Relaxed surfaces of Ba4Sr4Sn2Fe4PbO16Cl6 (P-4m2)

Miller indices refer to the conventional cell with roughly a = 5.7 Å, c = 19.7 Å. A slab's termination, or an adsorbate's site, needn't be the most stable one. Unless it was free, the lattice is the bulk crystal's, which may come from another functional.

A (001) slab (4 Ba, 6 Cl, 4 Fe, 16 O, 1 Pb, 2 Sn and 4 Sr atoms), relaxed in r2SCAN+U with the first 22 atoms held:
37
Lattice="5.7067 0 0 0 5.7067 0 0 0 33.2301" pbc="T T F"
Sr 0 2.853 12.469
Sr 2.853 0 12.551
O 1.419 1.421 14.067
O 4.287 1.421 14.067
O 1.419 4.286 14.067
O 4.287 4.286 14.067
Fe 2.853 2.853 14.329
Fe 0 0 14.367
Ba 2.853 0 16.229
Ba 0 2.853 16.207
O 0 0 16.274
O 2.853 2.853 16.257
Sn 0 0 18.355
O 1.427 1.427 18.355
O 4.28 1.427 18.355
Sn 2.853 2.853 18.355
O 1.427 4.28 18.355
O 4.28 4.28 18.355
O 0 0 20.436
Ba 2.853 0 20.503
Ba 0 2.853 20.48
O 2.853 2.853 20.453
Pb 0 0 8.677
Cl 2.853 0 9.118
Cl 0 2.853 9.136
Cl 0 0 11.384
Cl 2.853 2.853 11.522
Fe 0 0 22.359
Fe 2.853 2.853 22.367
O 1.426 1.425 22.642
O 4.28 1.425 22.642
O 1.426 4.282 22.642
O 4.28 4.282 22.642
Sr 2.853 0 24.192
Sr 0 2.853 24.187
Cl 0 0 25.348
Cl 2.853 2.853 25.344

A (001) slab (8 Ba, 12 Cl, 8 Fe, 32 O, 2 Pb, 4 Sn and 8 Sr atoms), relaxed in r2SCAN+U:
74
Lattice="8.0705 0 0 0 8.0705 0 0 0 35.598" pbc="T T F"
Pb 0 0 7.979
Cl 1.817 1.817 8.599
Cl 6.254 6.254 8.599
Cl 0 0 10.747
Cl 4.035 0 10.893
Cl 0 4.035 10.893
Cl 4.035 4.035 10.851
Sr 2.035 2.035 11.905
Sr 6.035 6.035 11.905
Sr 6.029 2.041 12.01
Sr 2.041 6.029 12.01
O 2.005 0 13.496
O 6.066 0 13.496
O 0 2.005 13.496
O 4.033 2.02 13.529
O 2.02 4.033 13.529
O 6.05 4.037 13.529
O 0 6.066 13.496
O 4.037 6.05 13.529
Fe 0 0 13.815
Fe 4.035 0 13.778
Fe 0 4.035 13.778
Fe 4.035 4.035 13.798
Ba 2.02 2.02 15.648
Ba 6.051 6.051 15.648
O 0 0 15.717
O 4.035 0 15.703
Ba 6.051 2.02 15.677
O 0 4.035 15.703
O 4.035 4.035 15.714
Ba 2.02 6.051 15.677
Sn 0 0 17.802
O 2.018 0 17.799
Sn 4.035 0 17.799
O 6.052 0 17.799
O 0 2.018 17.799
O 4.035 2.017 17.799
Sn 0 4.035 17.799
O 2.017 4.035 17.799
Sn 4.035 4.035 17.796
O 6.053 4.035 17.799
O 0 6.052 17.799
O 4.035 6.053 17.799
O 0 0 19.884
O 4.035 0 19.895
Ba 2.015 2.015 19.921
Ba 6.055 2.015 19.95
O 0 4.035 19.895
O 4.035 4.035 19.881
Ba 2.015 6.055 19.95
Ba 6.055 6.055 19.921
Fe 0 0 21.8
Fe 4.035 0 21.82
Fe 0 4.035 21.82
Fe 4.035 4.035 21.783
O 6.055 0.002 22.069
O 4.035 2.03 22.102
O 8.069 2.015 22.069
O 2.03 4.035 22.102
O 6.04 4.035 22.102
O 4.035 6.04 22.102
O 0.002 6.055 22.069
O 2.015 8.069 22.069
Sr 1.994 1.994 23.588
Sr 6.077 6.077 23.588
Sr 6.071 2 23.693
Sr 2 6.071 23.693
Cl 0 0 24.747
Cl 4.035 0 24.705
Cl 0 4.035 24.705
Cl 4.035 4.035 24.851
Cl 5.852 2.218 26.999
Cl 2.218 5.852 26.999
Pb 4.035 4.035 27.619
